Relaxed structures from a DFT study of O on C's site at the coherent twin boundary on (111) in SiC (F-43m)

They can include metastable forms and reference structures, such as a clean host or a free molecule. Learned potentials proposed many of the starting structures, and made any amorphous part.

A guest at one site (C167OSi168), relaxed in r2SCAN:
336
Lattice="9.2414 -5.3355 0 0 10.671 0 0 0 35.2273" pbc="T T T"
C 4.621 -2.665 1.879
C 7.702 -2.665 1.879
C 0.001 0.003 1.879
C 3.081 0.003 1.879
C 6.162 0.003 1.879
C 1.541 2.67 1.879
C 4.621 2.67 1.879
C 7.702 2.67 1.879
C 0.001 5.338 1.879
C 3.081 5.338 1.879
C 6.162 5.338 1.879
C 1.541 8.006 1.879
Si 6.162 -3.554 2.507
Si 1.541 -0.886 2.507
Si 4.621 -0.886 2.507
Si 7.702 -0.886 2.507
Si 0.001 1.781 2.507
Si 3.081 1.781 2.507
Si 6.162 1.781 2.507
Si 1.541 4.449 2.507
Si 4.621 4.449 2.507
Si 7.702 4.449 2.507
Si 0.001 7.117 2.507
Si 3.081 7.117 2.507
C 6.162 -3.552 4.395
C 1.541 -0.884 4.395
C 4.621 -0.884 4.395
C 7.702 -0.884 4.395
C 0.001 1.783 4.395
C 3.081 1.784 4.395
C 6.162 1.784 4.395
C 1.541 4.451 4.395
C 4.621 4.451 4.395
C 7.702 4.451 4.395
C 0.001 7.119 4.395
C 3.081 7.119 4.395
Si 7.702 -4.441 5.022
Si 3.081 -1.773 5.022
Si 6.162 -1.773 5.022
Si 1.541 0.895 5.022
Si 4.621 0.895 5.022
Si 7.702 0.895 5.022
Si 0.001 3.562 5.022
Si 3.081 3.562 5.022
Si 6.162 3.562 5.022
Si 1.541 6.23 5.022
Si 4.622 6.23 5.022
Si 0.001 8.898 5.022
C 7.702 -4.439 6.91
C 3.081 -1.771 6.909
C 6.161 -1.771 6.91
C 1.541 0.897 6.91
C 4.621 0.897 6.91
C 7.702 0.897 6.909
C 0.001 3.564 6.909
C 3.082 3.564 6.91
C 6.162 3.565 6.909
C 1.541 6.233 6.91
C 4.621 6.232 6.91
C 0.001 8.9 6.91
Si 4.62 -2.66 7.543
Si 7.702 -2.66 7.542
Si 0.001 0.008 7.542
Si 3.081 0.008 7.542
Si 6.162 0.008 7.542
Si 1.541 2.676 7.542
Si 4.622 2.676 7.543
Si 7.702 2.676 7.542
Si 0.001 5.344 7.541
Si 3.081 5.343 7.542
Si 6.162 5.343 7.542
Si 1.541 8.011 7.542
C 4.619 -2.657 9.437
C 7.702 -2.658 9.435
C 0.001 0.01 9.436
C 3.081 0.01 9.436
C 6.162 0.01 9.435
C 1.541 2.678 9.435
C 4.624 2.678 9.437
C 7.702 2.678 9.436
C 0.001 5.346 9.433
C 3.081 5.345 9.435
C 6.162 5.345 9.435
C 1.541 8.014 9.436
Si 7.701 -4.436 10.06
Si 3.079 -1.767 10.064
Si 6.161 -1.769 10.061
Si 1.542 0.9 10.06
Si 4.622 0.899 10.061
Si 7.703 0.9 10.06
Si 0.001 3.568 10.058
Si 3.082 3.567 10.061
Si 6.164 3.568 10.064
Si 1.54 6.235 10.06
Si 4.621 6.235 10.061
Si 0.001 8.902 10.061
C 7.701 -4.433 11.949
C 6.16 -1.767 11.947
C 1.541 0.902 11.949
C 4.622 0.901 11.947
C 7.703 0.901 11.946
C 0.001 3.572 11.946
C 3.083 3.568 11.947
C 1.54 6.237 11.946
C 4.621 6.236 11.947
C 3.076 -1.765 11.957
C 6.167 3.571 11.956
C 0.001 8.903 11.951
Si 6.159 -3.545 12.575
Si 1.531 -0.873 12.58
Si 4.621 -0.876 12.577
Si 7.698 -0.875 12.573
Si 0.001 1.794 12.566
Si 3.084 1.791 12.575
Si 6.163 1.787 12.577
Si 1.544 4.46 12.573
Si 4.622 4.459 12.577
Si 7.711 4.463 12.58
Si 0.001 7.123 12.576
Si 3.08 7.122 12.577
C 6.161 -3.546 14.464
C 1.526 -0.869 14.49
C 4.617 -0.879 14.464
C 7.698 -0.875 14.458
C 0.001 1.804 14.459
C 3.082 1.79 14.463
C 6.163 1.788 14.461
C 1.545 4.461 14.458
C 4.625 4.457 14.464
C 7.717 4.467 14.49
C 0.001 7.125 14.467
C 3.08 7.123 14.461
Si 0 0.043 15.022
Si 4.614 -2.657 15.092
Si 7.698 -2.644 15.084
Si 3.083 0.009 15.09
Si 6.159 0.01 15.092
Si 1.545 2.691 15.084
Si 4.628 2.678 15.092
Si 7.698 2.675 15.091
Si 0.001 5.337 15.09
Si 3.083 5.345 15.092
Si 6.16 5.344 15.09
Si 1.545 8.009 15.091
O 0 0.261 16.882
C 7.702 -2.654 16.97
C 3.049 0 16.973
C 6.149 -0.008 16.978
C 7.664 2.646 16.962
C 1.541 2.68 16.97
C 4.621 2.666 16.977
C 0 5.325 16.969
C 3.093 5.327 16.979
C 6.192 5.335 16.973
C 1.58 7.98 16.961
C 4.621 8.002 16.976
Si 7.649 -4.384 17.614
Si 3.083 -1.781 17.602
Si 6.151 -1.779 17.609
Si 1.59 0.949 17.613
Si 4.614 0.891 17.61
Si 7.708 0.875 17.619
Si 0.001 3.565 17.601
Si 3.091 3.556 17.609
Si 6.159 3.554 17.602
Si 1.533 6.21 17.619
Si 4.629 6.227 17.611
Si 0.003 8.468 17.755
C 6.161 -1.789 19.491
C 1.521 0.874 19.465
C 4.617 0.879 19.49
C 7.69 0.871 19.502
C 3.081 3.546 19.491
C 6.165 3.549 19.488
C 0.001 3.55 19.49
C 1.552 6.207 19.502
C 4.625 6.214 19.49
C 7.721 6.209 19.466
C 0 8.883 19.54
C 3.077 8.884 19.488
Si 4.622 -0.899 20.121
Si 7.696 -0.9 20.127
Si 0 1.772 20.121
Si 3.081 1.769 20.107
Si 6.159 1.765 20.124
Si 1.547 4.436 20.127
Si 4.62 4.437 20.121
Si 7.703 4.438 20.124
Si 0 7.083 20.117
Si 3.084 7.1 20.124
Si 6.162 7.105 20.106
Si 1.539 9.774 20.124
C 4.622 -0.9 22.005
C 7.702 -0.903 22.01
C 0.001 1.767 22.002
C 3.076 1.764 21.998
C 6.16 1.769 22.007
C 1.54 4.433 22.01
C 4.621 4.436 22.005
C 7.7 4.436 22.005
C 0.001 7.095 22.013
C 3.083 7.105 22.007
C 6.167 7.1 21.998
C 1.543 9.772 22.005
Si 7.703 -2.679 22.634
Si 3.082 -0.013 22.634
Si 6.162 -0.01 22.632
Si 1.539 2.657 22.634
Si 4.62 2.657 22.631
Si 7.702 2.655 22.633
Si 0.001 5.32 22.641
Si 3.08 5.326 22.632
Si 6.161 5.323 22.634
Si 1.541 7.99 22.633
Si 4.623 7.993 22.631
Si 0.001 10.659 22.628
C 7.702 -2.679 24.52
C 3.082 -0.009 24.52
C 6.162 -0.009 24.52
C 1.541 2.656 24.52
C 4.619 2.658 24.518
C 7.702 2.659 24.52
C 0.001 5.323 24.526
C 3.081 5.326 24.52
C 6.161 5.326 24.52
C 1.541 7.994 24.52
C 4.624 7.993 24.518
C 0.001 10.661 24.518
Si 6.162 -1.788 25.152
Si 1.541 0.879 25.152
Si 4.621 0.88 25.152
Si 7.702 0.88 25.153
Si 0.001 3.546 25.154
Si 3.08 3.548 25.152
Si 6.161 3.547 25.15
Si 1.54 6.216 25.153
Si 4.621 6.216 25.152
Si 7.702 6.215 25.152
Si 0.001 8.883 25.152
Si 3.082 8.883 25.15
C 6.162 -1.786 27.046
C 1.541 0.881 27.046
C 4.621 0.882 27.046
C 7.702 0.882 27.046
C 0.001 3.548 27.047
C 3.081 3.55 27.046
C 6.161 3.55 27.045
C 1.541 6.217 27.046
C 4.621 6.218 27.046
C 7.702 6.217 27.046
C 0.001 8.885 27.045
C 3.082 8.885 27.045
Si 7.702 -2.675 27.672
Si 3.081 -0.007 27.671
Si 6.162 -0.007 27.672
Si 1.541 2.66 27.672
Si 4.621 2.661 27.671
Si 7.702 2.661 27.671
Si 0.001 5.328 27.671
Si 3.081 5.329 27.672
Si 6.161 5.328 27.671
Si 1.541 7.996 27.671
Si 4.622 7.996 27.671
Si 0.001 10.664 27.672
C 7.702 -2.673 29.559
C 3.081 -0.005 29.559
C 6.162 -0.005 29.559
C 1.541 2.663 29.559
C 4.621 2.663 29.559
C 7.702 2.663 29.559
C 0.001 5.33 29.559
C 3.081 5.331 29.559
C 6.161 5.33 29.559
C 1.541 7.998 29.559
C 4.621 7.998 29.559
C 0.001 10.666 29.559
Si 4.621 -0.894 30.187
Si 7.702 -0.894 30.187
Si 0.001 1.774 30.187
Si 3.081 1.774 30.187
Si 6.162 1.774 30.187
Si 1.541 4.442 30.187
Si 4.621 4.442 30.187
Si 7.702 4.442 30.187
Si 0.001 7.11 30.187
Si 3.081 7.11 30.187
Si 6.161 7.109 30.187
Si 1.541 9.777 30.187
C 4.621 -0.892 32.075
C 7.702 -0.892 32.075
C 0.001 1.776 32.075
C 3.081 1.776 32.075
C 6.162 1.776 32.075
C 1.541 4.444 32.075
C 4.621 4.444 32.075
C 7.702 4.444 32.075
C 0.001 7.112 32.075
C 3.081 7.112 32.075
C 6.162 7.111 32.075
C 1.541 9.779 32.075
Si 6.162 -1.781 32.703
Si 1.541 0.887 32.703
Si 4.621 0.887 32.703
Si 7.702 0.887 32.702
Si 0.001 3.555 32.703
Si 3.081 3.555 32.703
Si 6.162 3.555 32.703
Si 1.541 6.223 32.702
Si 4.621 6.223 32.703
Si 7.702 6.223 32.703
Si 0.001 8.89 32.702
Si 3.081 8.89 32.703
C 7.702 -4.446 34.591
C 3.081 -1.778 34.591
C 6.162 -1.778 34.591
C 1.541 0.889 34.591
C 4.621 0.889 34.591
C 7.702 0.889 34.591
C 0.001 3.557 34.591
C 3.081 3.557 34.591
C 6.162 3.557 34.591
C 1.541 6.225 34.591
C 4.621 6.225 34.591
C 0.001 8.893 34.591
Si 4.621 -2.667 35.218
Si 7.702 -2.667 35.218
Si 0.001 0 35.218
Si 3.081 0 35.218
Si 6.162 0 35.218
Si 1.541 2.668 35.218
Si 4.621 2.668 35.218
Si 7.702 2.668 35.218
Si 0.001 5.336 35.218
Si 3.081 5.336 35.218
Si 6.162 5.336 35.218
Si 1.541 8.004 35.218

A guest at one site (C167OSi168), relaxed in r2SCAN:
336
Lattice="9.2414 -5.3355 0 0 10.671 0 0 0 35.2273" pbc="T T T"
C 7.695 -2.671 1.881
C 3.074 -0.003 1.883
C 6.154 -0.003 1.878
C 9.235 -0.002 1.88
C 1.533 2.664 1.883
C 4.611 2.663 1.884
C 7.694 2.664 1.88
C 3.074 5.332 1.878
C 6.154 5.332 1.88
C 9.235 5.333 1.88
C 1.534 8.001 1.881
C 4.615 8 1.88
Si 9.235 -3.561 2.507
Si 4.615 -0.893 2.506
Si 7.694 -0.892 2.504
Si 3.07 1.773 2.513
Si 6.153 1.774 2.506
Si 9.234 1.776 2.506
Si 1.534 4.444 2.506
Si 4.612 4.442 2.506
Si 7.695 4.443 2.503
Si 3.074 7.11 2.504
Si 6.155 7.11 2.506
Si 1.533 9.779 2.507
C 9.233 -3.562 4.4
C 4.614 -0.894 4.393
C 7.692 -0.892 4.391
C 3.065 1.77 4.409
C 6.151 1.774 4.393
C 9.233 1.775 4.398
C 1.533 4.443 4.393
C 4.611 4.441 4.393
C 7.694 4.443 4.393
C 3.073 7.108 4.391
C 6.154 7.109 4.398
C 1.531 9.777 4.4
Si 6.154 -1.781 5.023
Si 9.232 -1.778 5.017
Si 1.523 0.88 5.035
Si 4.613 0.883 5.026
Si 7.69 0.884 5.021
Si 3.071 3.554 5.026
Si 6.152 3.552 5.014
Si 9.232 3.553 5.016
Si 1.534 6.22 5.023
Si 4.611 6.219 5.021
Si 7.692 6.22 5.016
Si 3.076 8.885 5.017
C 6.155 -1.783 6.91
C 9.232 -1.778 6.899
C 4.609 0.884 6.909
C 7.691 0.884 6.906
C 3.069 3.551 6.909
C 6.153 3.553 6.897
C 9.229 3.552 6.92
C 1.533 6.223 6.91
C 4.61 6.219 6.906
C 7.69 6.217 6.92
C 3.075 8.885 6.899
C 1.508 0.871 6.959
Si 7.698 -2.664 7.535
Si 3.077 -0.015 7.548
Si 9.233 -0.002 7.544
Si 1.525 2.673 7.548
Si 4.615 2.665 7.541
Si 7.68 2.654 7.537
Si 6.138 5.325 7.537
Si 9.201 5.313 7.502
Si 1.542 8 7.535
Si 4.615 7.998 7.544
Si 6.152 -0.004 7.554
Si 3.072 5.331 7.554
O 8.98 5.185 9.307
C 4.62 -2.668 9.433
C 7.722 -2.696 9.424
C 3.117 -0.04 9.41
C 6.17 -0.004 9.439
C 9.24 0.001 9.433
C 1.523 2.721 9.41
C 4.644 2.682 9.415
C 7.689 2.66 9.429
C 3.081 5.346 9.439
C 6.148 5.33 9.429
C 1.525 8.036 9.424
Si 3.085 -1.775 10.07
Si 6.159 -1.778 10.066
Si 4.603 0.919 10.097
Si 7.699 0.876 10.068
Si 3.097 3.528 10.097
Si 9.214 3.489 10.063
Si 0.004 3.56 10.07
Si 6.152 3.553 10.069
Si 1.539 6.224 10.066
Si 4.607 6.23 10.068
Si 7.628 6.236 10.063
Si 2.061 1.19 10.294
C 7.723 -4.457 11.913
C 3.086 -1.77 11.949
C 6.175 -1.78 11.944
C 7.715 0.895 11.947
C 0.01 3.559 11.949
C 1.545 6.239 11.944
C 4.632 6.235 11.947
C 0.001 8.918 11.913
C 1.528 0.883 12.023
C 4.66 0.879 11.974
C 3.091 3.597 11.974
C 6.164 3.559 11.951
Si 3.107 1.795 12.54
Si 6.17 -3.552 12.564
Si 1.544 -0.883 12.586
Si 4.64 -0.884 12.587
Si 7.709 -0.884 12.58
Si 0.007 1.779 12.586
Si 6.177 1.775 12.592
Si 7.703 4.448 12.577
Si 1.554 4.461 12.587
Si 4.625 4.463 12.592
Si 0.009 7.12 12.564
Si 3.089 7.119 12.58
C 6.178 -3.554 14.453
C 1.55 -0.888 14.465
C 4.63 -0.888 14.466
C 7.709 -0.881 14.462
C 0.005 1.787 14.465
C 3.101 1.791 14.462
C 6.175 1.789 14.471
C 1.546 4.455 14.466
C 4.636 4.454 14.471
C 7.714 4.454 14.456
C 0.01 7.128 14.453
C 3.091 7.118 14.462
Si 4.63 -2.663 15.089
Si 7.714 -2.659 15.093
Si 0.013 0.008 15.086
Si 3.092 0.012 15.087
Si 6.168 0.008 15.09
Si 1.556 2.673 15.087
Si 4.632 2.675 15.098
Si 7.711 2.677 15.093
Si 0.008 5.343 15.089
Si 3.09 5.339 15.09
Si 6.173 5.34 15.093
Si 1.554 8.01 15.093
C 4.632 -2.665 16.976
C 7.709 -2.661 16.978
C 0.01 0.006 16.976
C 3.09 0.005 16.977
C 6.169 0.006 16.979
C 1.549 2.674 16.977
C 4.633 2.675 16.984
C 7.713 2.676 16.978
C 0.008 5.345 16.976
C 3.089 5.341 16.979
C 6.173 5.343 16.978
C 1.549 8.007 16.978
Si 7.711 -4.44 17.606
Si 3.09 -1.772 17.601
Si 6.169 -1.773 17.606
Si 1.551 0.896 17.604
Si 4.628 0.896 17.606
Si 7.71 0.896 17.605
Si 0.01 3.563 17.601
Si 3.09 3.561 17.606
Si 6.171 3.563 17.606
Si 1.549 6.23 17.606
Si 4.631 6.229 17.605
Si 0.01 8.899 17.606
C 7.71 -4.441 19.494
C 3.089 -1.774 19.492
C 6.168 -1.774 19.494
C 1.548 0.894 19.493
C 4.628 0.894 19.494
C 7.708 0.895 19.493
C 0.007 3.563 19.492
C 3.088 3.562 19.494
C 6.17 3.563 19.495
C 1.548 6.229 19.494
C 4.629 6.229 19.493
C 0.008 8.898 19.494
Si 6.168 -3.552 20.119
Si 1.548 -0.884 20.119
Si 4.628 -0.885 20.12
Si 7.708 -0.884 20.119
Si 0.008 1.784 20.119
Si 3.088 1.783 20.119
Si 6.168 1.784 20.12
Si 1.547 4.451 20.12
Si 4.628 4.451 20.12
Si 7.71 4.452 20.121
Si 0.007 7.119 20.119
Si 3.088 7.118 20.119
C 6.167 -3.553 22.009
C 1.546 -0.885 22.009
C 4.626 -0.886 22.009
C 7.707 -0.885 22.009
C 0.006 1.783 22.009
C 3.086 1.782 22.009
C 6.167 1.783 22.009
C 1.546 4.45 22.009
C 4.627 4.45 22.009
C 7.707 4.45 22.01
C 0.006 7.118 22.009
C 3.086 7.118 22.009
Si 4.626 -2.664 22.634
Si 7.707 -2.664 22.634
Si 0.006 0.004 22.634
Si 3.086 0.004 22.635
Si 6.166 0.004 22.634
Si 1.546 2.672 22.635
Si 4.626 2.671 22.635
Si 7.707 2.672 22.635
Si 0.005 5.339 22.634
Si 3.086 5.339 22.634
Si 6.166 5.339 22.635
Si 1.546 8.007 22.634
C 4.624 -2.665 24.523
C 7.705 -2.665 24.523
C 0.004 0.003 24.523
C 3.084 0.003 24.523
C 6.165 0.003 24.523
C 1.544 2.67 24.523
C 4.624 2.67 24.523
C 7.705 2.67 24.523
C 0.004 5.338 24.523
C 3.084 5.338 24.523
C 6.165 5.338 24.523
C 1.544 8.006 24.523
Si 7.705 -4.444 25.154
Si 3.084 -1.776 25.154
Si 6.164 -1.776 25.154
Si 1.544 0.892 25.154
Si 4.624 0.892 25.154
Si 7.704 0.892 25.154
Si 0.003 3.56 25.154
Si 3.084 3.56 25.154
Si 6.164 3.559 25.154
Si 1.544 6.227 25.154
Si 4.624 6.227 25.154
Si 0.003 8.895 25.154
C 7.703 -4.445 27.048
C 3.082 -1.777 27.048
C 6.162 -1.777 27.048
C 1.542 0.891 27.049
C 4.622 0.891 27.048
C 7.703 0.891 27.048
C 0.001 3.558 27.048
C 3.082 3.558 27.048
C 6.162 3.558 27.048
C 1.542 6.226 27.048
C 4.622 6.226 27.048
C 0.002 8.894 27.048
Si 4.622 -2.667 27.672
Si 7.702 -2.667 27.672
Si 0.001 0.001 27.673
Si 3.082 0.001 27.672
Si 6.162 0.001 27.672
Si 1.541 2.669 27.672
Si 4.622 2.669 27.672
Si 7.702 2.669 27.672
Si 0.001 5.337 27.672
Si 3.082 5.337 27.672
Si 6.162 5.337 27.672
Si 1.541 8.005 27.672
C 4.62 -2.668 29.561
C 7.701 -2.668 29.561
C -0.001 0 29.562
C 3.08 0 29.561
C 6.16 0 29.561
C 1.54 2.668 29.561
C 4.62 2.668 29.561
C 7.7 2.668 29.561
C -0.001 5.336 29.561
C 3.08 5.336 29.561
C 6.16 5.336 29.561
C 1.54 8.004 29.561
Si 6.16 -3.557 30.187
Si 1.539 -0.889 30.188
Si 4.62 -0.889 30.188
Si 7.7 -0.889 30.188
Si -0.001 1.779 30.188
Si 3.079 1.779 30.187
Si 6.16 1.779 30.188
Si 1.539 4.446 30.188
Si 4.62 4.446 30.188
Si 7.7 4.446 30.188
Si -0.001 7.114 30.187
Si 3.08 7.114 30.188
C 9.239 -3.558 32.077
C 4.618 -0.89 32.077
C 7.699 -0.89 32.077
C 3.078 1.777 32.077
C 6.158 1.777 32.077
C 9.239 1.778 32.077
C 1.538 4.445 32.077
C 4.618 4.445 32.077
C 7.698 4.445 32.077
C 3.078 7.113 32.077
C 6.158 7.113 32.077
C 1.538 9.781 32.077
Si 6.158 -1.78 32.703
Si 9.239 -1.78 32.703
Si 1.537 0.888 32.703
Si 4.617 0.888 32.703
Si 7.698 0.888 32.703
Si 3.077 3.556 32.703
Si 6.157 3.556 32.703
Si 9.238 3.556 32.703
Si 1.537 6.224 32.703
Si 4.618 6.224 32.703
Si 7.698 6.224 32.703
Si 3.078 8.891 32.703
C 6.157 -1.781 34.592
C 9.237 -1.781 34.593
C 1.536 0.887 34.593
C 4.616 0.887 34.592
C 7.697 0.887 34.592
C 3.075 3.555 34.592
C 6.155 3.554 34.594
C 9.237 3.555 34.592
C 1.536 6.223 34.592
C 4.616 6.223 34.592
C 7.697 6.222 34.592
C 3.076 8.891 34.593
Si 7.697 -2.67 35.218
Si 3.075 -0.002 35.219
Si 6.156 -0.002 35.217
Si 9.237 -0.002 35.218
Si 1.535 2.665 35.219
Si 4.614 2.664 35.22
Si 7.696 2.665 35.218
Si 3.075 5.333 35.217
Si 6.156 5.333 35.218
Si 9.237 5.333 35.218
Si 1.535 8.001 35.218
Si 4.616 8.001 35.218
